Relaxed structures: P3121 AlPO4(0001) on P63/mmc MoS2(0001)

4 cells of AlPO4(0001) on 9 of MoS2(0001), with [2-1-10] along [11-20]; the film is strained by −2.6% and −2.6% in the plane and +1.4% along its normal. The learned potential PET-MAD placed the film on the substrate, for up to three pairs of terminations. DFT then relaxed up to 6 Å on each side of the interface, with the rest of the substrate held and the rest of the film rigid, and the same atoms of each slab alone.

The interface (24 Al, 36 Mo, 96 O, 24 P and 72 S atoms), relaxed in r2SCAN+rVV10:
252
Lattice="9.5243 0 0 -4.7622 8.2483 0 0 0 60.48" pbc="T T F"
S 1.586 0.918 7.629
S 4.761 0.918 7.629
S 7.936 0.918 7.629
S -0.001 3.667 7.629
S 3.174 3.667 7.629
S 6.348 3.667 7.629
S -1.589 6.417 7.629
S 1.586 6.417 7.629
S 4.761 6.417 7.629
Mo -0.002 1.833 9.185
Mo 3.173 1.833 9.185
Mo 6.347 1.833 9.185
Mo -1.59 4.583 9.185
Mo 1.585 4.583 9.185
Mo 4.76 4.583 9.185
Mo -3.177 7.332 9.185
Mo -0.002 7.332 9.185
Mo 3.173 7.332 9.185
S 1.585 0.918 10.741
S 4.76 0.918 10.741
S 7.935 0.918 10.741
S -0.002 3.668 10.741
S 3.173 3.668 10.741
S 6.348 3.668 10.741
S -1.589 6.417 10.741
S 1.585 6.417 10.741
S 4.76 6.417 10.741
S 0 1.833 13.79
S 3.175 1.833 13.79
S 6.349 1.833 13.79
S -1.587 4.582 13.79
S 1.587 4.582 13.79
S 4.762 4.582 13.79
S -3.175 7.332 13.79
S 0 7.332 13.79
S 3.175 7.332 13.79
Mo 1.587 0.916 15.346
Mo 4.762 0.916 15.346
Mo 7.937 0.916 15.346
Mo 0 3.666 15.346
Mo 3.175 3.666 15.346
Mo 6.349 3.666 15.346
Mo -1.587 6.415 15.346
Mo 1.587 6.415 15.346
Mo 4.762 6.415 15.346
S 0 1.833 16.902
S 3.175 1.833 16.902
S 6.349 1.833 16.902
S -1.587 4.582 16.902
S 1.587 4.582 16.902
S 4.762 4.582 16.902
S -3.175 7.332 16.902
S 0 7.332 16.902
S 3.175 7.332 16.902
S 1.587 0.916 19.992
S 4.762 0.916 19.992
S 7.937 0.916 19.992
S 0 3.666 19.992
S 3.175 3.666 19.992
S 6.349 3.666 19.992
S -1.587 6.415 19.992
S 1.587 6.415 19.992
S 4.762 6.415 19.992
Mo 0 1.833 21.547
Mo 3.175 1.833 21.547
Mo 6.349 1.833 21.547
Mo -1.587 4.582 21.547
Mo 1.587 4.582 21.547
Mo 4.762 4.582 21.547
Mo -3.175 7.332 21.547
Mo 0 7.332 21.547
Mo 3.175 7.332 21.547
S 1.587 0.916 23.103
S 4.762 0.916 23.103
S 7.937 0.916 23.103
S 0 3.666 23.103
S 3.175 3.666 23.103
S 6.349 3.666 23.103
S -1.587 6.415 23.103
S 1.587 6.415 23.103
S 4.762 6.415 23.103
S 6.348 1.817 26.14
S 1.563 4.575 26.146
S 4.758 4.585 26.106
S 3.162 7.34 26.13
S 0.005 1.832 26.173
S 3.17 1.821 26.153
S -1.581 4.582 26.178
S -3.147 7.349 26.152
S -0.013 7.319 26.158
Mo 1.59 0.916 27.73
Mo 4.766 0.907 27.702
Mo 7.934 0.909 27.711
Mo 0.003 3.654 27.735
Mo 3.174 3.677 27.675
Mo 6.325 3.657 27.68
Mo -1.591 6.417 27.735
Mo 1.586 6.408 27.699
Mo 4.766 6.424 27.658
S 6.338 1.836 29.245
S 4.746 4.616 29.2
S 3.194 7.306 29.232
S -0.008 1.815 29.288
S 3.201 1.867 29.258
S -1.641 4.54 29.276
S 1.613 4.579 29.256
S -3.197 7.327 29.267
S 0.015 7.328 29.273
O 7.268 0.312 31.567
O -0.125 5.041 31.672
O 4.769 3.4 31.798
O 3.126 0.361 31.891
Al -1.765 4.358 31.942
O 6.198 5.296 32.037
Al 4.197 1.817 32.112
O 7.579 2.665 32.433
P 7.166 1.186 32.74
P 5.113 4.515 32.811
P 0.149 5.534 33.126
P 2.389 0.789 33.209
O 5.58 1.265 33.205
O 2.794 2.292 33.164
O 0.34 7.003 33.244
O 0.895 0.555 33.277
O 3.84 5.213 33.288
O -1.278 5.037 33.657
O 1.179 4.663 33.822
O 7.847 0.66 34.035
O 5.759 3.988 34.108
O 3.09 0.119 34.39
Al 4.862 0.192 34.61
Al 2.736 4.604 34.614
Al -0.077 0.342 34.749
Al -2.306 4.416 34.95
O -1.588 3.016 35.571
O 3.115 3.22 35.598
O -4.095 7.204 35.555
O 0.691 7.242 35.683
O 4.904 1.528 35.901
O 2.637 5.741 35.949
O 0.244 1.489 36.04
O -2.211 5.669 36.088
P 4.097 2.613 36.603
P 1.729 6.745 36.646
P -3.083 6.787 36.64
P -0.617 2.587 36.659
O 0.269 3.733 37.129
O 5.031 3.733 37.129
O -2.112 7.858 37.129
O 2.65 7.858 37.129
O 3.324 2.118 37.851
O 8.086 2.118 37.851
O 0.943 6.242 37.851
O 5.705 6.242 37.851
Al 2.681 0.66 38.518
Al 7.444 0.66 38.518
Al 0.3 4.784 38.518
Al 5.063 4.784 38.518
O 1.102 0.895 39.189
O 5.864 0.895 39.189
O -1.279 5.019 39.189
O 3.483 5.019 39.189
O 3.642 0.056 39.844
O 8.404 0.056 39.844
O 1.261 4.18 39.844
O 6.023 4.18 39.844
P 0.298 0.303 40.343
P 5.06 0.303 40.343
P -2.083 4.427 40.343
P 2.679 4.427 40.343
O -1.504 3.096 40.808
O 3.258 3.096 40.808
O -3.885 7.22 40.808
O 0.877 7.22 40.808
O 0.338 1.26 41.53
O 5.101 1.26 41.53
O -2.043 5.384 41.53
O 2.719 5.384 41.53
Al -0.605 2.545 42.194
Al 4.157 2.545 42.194
Al -2.986 6.669 42.194
Al 1.776 6.669 42.194
O 0.386 3.796 42.866
O 5.148 3.796 42.866
O -1.995 7.92 42.866
O 2.767 7.92 42.866
O 3.157 2.017 43.523
O 7.919 2.017 43.523
O 0.775 6.141 43.523
O 5.538 6.141 43.523
P 2.658 0.664 44.02
P 7.42 0.664 44.02
P 0.277 4.788 44.02
P 5.039 4.788 44.02
O 1.217 0.825 44.487
O 5.979 0.825 44.487
O -1.164 4.949 44.487
O 3.598 4.949 44.487
O 3.467 0.149 45.206
O 8.229 0.149 45.206
O 1.086 4.273 45.206
O 5.848 4.273 45.206
Al 0.289 0.324 45.872
Al 5.051 0.324 45.872
Al -2.092 4.449 45.872
Al 2.67 4.449 45.872
O -1.506 2.964 46.546
O 3.256 2.964 46.546
O -3.887 7.088 46.546
O 0.875 7.088 46.546
O 0.332 1.458 47.198
O 5.094 1.458 47.198
O -2.05 5.582 47.198
O 2.713 5.582 47.198
P -0.61 2.537 47.694
P 4.153 2.537 47.694
P -2.99 6.676 47.727
P 1.772 6.676 47.727
O 0.239 3.703 48.173
O 5.001 3.703 48.173
O -2.159 7.814 48.322
O 2.603 7.814 48.322
O 3.292 2.061 48.851
O 8.054 2.061 48.851
O 0.882 6.172 48.867
O 5.644 6.172 48.867
Al 0.257 4.719 49.568
Al 5.019 4.719 49.568
Al 2.697 0.7 49.72
Al 7.46 0.7 49.72
O -1.35 5.03 50.299
O 3.412 5.03 50.299
O 1.077 0.836 50.378
O 5.839 0.836 50.378
O 1.214 4.001 50.823
O 5.976 4.001 50.823
O -1.062 7.862 50.904
O 3.7 7.862 50.904
O 3.237 2.58 51.4
O 7.999 2.58 51.4
P -2.114 3.92 51.361
P 2.649 3.92 51.361
P 0.447 0.031 51.535
P 5.209 0.031 51.535
Al -1.93 6.372 51.498
Al 2.832 6.372 51.498
O -3.593 6.888 51.511
O 1.17 6.888 51.511
O -1.969 4.924 52.543
O 2.793 4.924 52.543
O 0.269 0.603 52.856
O 5.031 0.603 52.856

The strained slab of P3121 AlPO4(0001) alone (24 Al, 96 O and 24 P atoms), relaxed in r2SCAN+rVV10:
144
Lattice="9.5243 0 0 -4.7622 8.2483 0 0 0 34.56" pbc="T T F"
O 7.213 0.365 6.591
O 4.803 3.457 6.85
O -0.214 5.052 6.768
O 3.142 0.564 6.956
O 6.257 5.32 7.146
Al -1.762 4.338 7.242
Al 4.289 1.897 7.319
O 7.633 2.643 7.586
P 7.2 1.152 7.818
P 5.143 4.554 7.893
P 0.168 5.553 8.2
P 2.429 0.899 8.316
O 0.353 7.019 8.335
O 0.934 0.699 8.396
O 5.631 1.281 8.364
O 2.902 2.386 8.388
O 3.885 5.244 8.405
O 1.236 4.678 8.827
O -1.219 5.04 8.856
O 7.896 0.58 9.088
O 5.803 3.994 9.179
O 3.108 0.119 9.441
Al 4.868 0.197 9.722
Al 2.748 4.604 9.7
Al -0.038 0.352 9.845
Al -2.301 4.403 10.105
O -1.594 2.982 10.687
O -4.07 7.2 10.651
O 3.079 3.262 10.764
O 0.659 7.253 10.814
O 4.87 1.546 10.999
O 2.607 5.758 11.027
O 0.245 1.474 11.17
O -2.213 5.651 11.239
P 4.075 2.622 11.725
P -0.618 2.573 11.784
P 1.713 6.747 11.76
P -3.086 6.78 11.763
O 0.26 3.729 12.25
O 5.022 3.729 12.25
O -2.121 7.853 12.25
O 2.641 7.853 12.25
O 3.315 2.113 12.971
O 8.077 2.113 12.971
O 0.934 6.237 12.971
O 5.696 6.237 12.971
Al 2.672 0.656 13.639
Al 7.435 0.656 13.639
Al 0.291 4.78 13.639
Al 5.054 4.78 13.639
O 1.093 0.89 14.31
O 5.856 0.89 14.31
O -1.288 5.015 14.31
O 3.474 5.015 14.31
O 3.633 0.052 14.965
O 8.395 0.052 14.965
O 1.252 4.176 14.965
O 6.014 4.176 14.965
P 0.289 0.298 15.464
P 5.051 0.298 15.464
P -2.092 4.423 15.464
P 2.67 4.423 15.464
O -1.513 3.092 15.928
O 3.249 3.092 15.928
O -3.894 7.216 15.928
O 0.868 7.216 15.928
O 0.329 1.256 16.65
O 5.091 1.256 16.65
O -2.052 5.38 16.65
O 2.71 5.38 16.65
Al -0.614 2.54 17.315
Al 4.148 2.54 17.315
Al -2.995 6.665 17.315
Al 1.767 6.665 17.315
O 0.377 3.792 17.987
O 5.139 3.792 17.987
O -2.004 7.916 17.987
O 2.758 7.916 17.987
O 3.148 2.012 18.644
O 7.91 2.012 18.644
O 0.766 6.136 18.644
O 5.529 6.136 18.644
P 2.649 0.66 19.141
P 7.411 0.66 19.141
P 0.268 4.784 19.141
P 5.03 4.784 19.141
O 1.208 0.82 19.607
O 5.97 0.82 19.607
O -1.173 4.944 19.607
O 3.589 4.944 19.607
O 3.458 0.144 20.327
O 8.22 0.144 20.327
O 1.077 4.268 20.327
O 5.839 4.268 20.327
Al 0.28 0.32 20.993
Al 5.042 0.32 20.993
Al -2.101 4.444 20.993
Al 2.661 4.444 20.993
O -1.515 2.959 21.666
O 3.247 2.959 21.666
O -3.896 7.084 21.666
O 0.866 7.084 21.666
O 0.323 1.454 22.318
O 5.085 1.454 22.318
O -2.059 5.578 22.318
O 2.704 5.578 22.318
P -0.619 2.532 22.815
P 4.144 2.532 22.815
P -2.999 6.671 22.847
P 1.763 6.671 22.847
O 0.23 3.698 23.294
O 4.992 3.698 23.294
O -2.168 7.81 23.443
O 2.594 7.81 23.443
O 3.283 2.057 23.972
O 8.045 2.057 23.972
O 0.873 6.167 23.988
O 5.635 6.167 23.988
Al 0.248 4.714 24.688
Al 5.01 4.714 24.688
Al 2.688 0.696 24.841
Al 7.451 0.696 24.841
O -1.359 5.025 25.419
O 3.403 5.025 25.419
O 1.068 0.832 25.499
O 5.83 0.832 25.499
O 1.204 3.997 25.944
O 5.967 3.997 25.944
O -1.071 7.858 26.024
O 3.691 7.858 26.024
O 3.228 2.575 26.521
O 7.99 2.575 26.521
P -2.123 3.916 26.482
P 2.64 3.916 26.482
Al -1.939 6.368 26.619
Al 2.823 6.368 26.619
O -3.602 6.884 26.632
O 1.161 6.884 26.632
P 0.438 0.027 26.655
P 5.2 0.027 26.655
O -1.978 4.919 27.664
O 2.784 4.919 27.664
O 0.26 0.599 27.977
O 5.022 0.599 27.977
